Relaxed surfaces of Cd2STe (R3m)

Miller indices refer to the conventional cell with roughly a = 4.4 Å, c = 21.2 Å. A slab's termination, or an adsorbate's site, needn't be the most stable one. Unless it was free, the lattice is the bulk crystal's, which may come from another functional.

A (11-20) slab (14 Cd, 7 S and 7 Te atoms), relaxed in r2SCAN:
28
Lattice="7.6071 0 0 2.5357 7.2017 0 0 0 27.5558" pbc="T T F"
Te 5.169 6.073 6.698
S 7.552 2.549 7.419
Cd 0.349 0.12 7.548
Cd 5.323 3.579 7.936
Cd 6.237 7.115 9.091
Te 8.811 6.022 9.301
S 3.722 2.446 9.539
Cd 1.221 3.193 9.502
Te 5.05 6.024 11.457
Cd 10.071 7.114 11.55
S 7.534 2.456 11.652
Cd 5.023 3.175 11.685
S 3.721 2.424 13.778
Cd 1.212 3.162 13.778
Te 8.832 5.995 13.778
Cd 6.25 7.064 13.778
S 7.534 2.456 15.904
Cd 5.023 3.175 15.871
Cd 10.071 7.114 16.006
Te 5.05 6.024 16.099
S 3.722 2.446 18.017
Cd 1.221 3.193 18.054
Te 8.811 6.022 18.254
Cd 6.237 7.115 18.465
Cd 5.323 3.579 19.62
Cd 0.349 0.12 20.007
S 7.552 2.549 20.137
Te 5.169 6.073 20.858

A (01-18) slab (14 Cd, 7 S and 7 Te atoms), relaxed in r2SCAN with the first 12 atoms held:
28
Lattice="4.3919 0 0 0 12.4394 0 0 0 27.8922" pbc="T T F"
Cd 0 12.267 11.594
Te 2.196 4.569 11.701
S 2.196 10.831 11.761
Cd 0 6.261 11.894
Cd 2.196 9.166 13.796
Te 0 1.468 13.903
S 0 7.729 13.963
Cd 2.196 3.159 14.096
Cd 0 6.065 15.998
Te 2.196 10.806 16.105
S 2.196 4.628 16.165
Cd 0 0.058 16.298
Te 2.196 10.835 6.972
S 2.196 4.335 7.421
Cd 0 12.205 7.813
Cd 0 5.434 7.969
Cd 2.196 2.834 9.443
Te 0 7.774 9.509
Cd 2.196 9.544 9.493
S 0 1.466 9.622
S 0 1.696 18.206
Cd 2.196 3.095 18.284
Te 0 7.636 18.406
Cd 2.196 9.401 18.576
Cd 0 12.192 19.821
Cd 0 5.531 20.177
S 2.196 11.143 20.403
Te 2.196 4.076 20.93
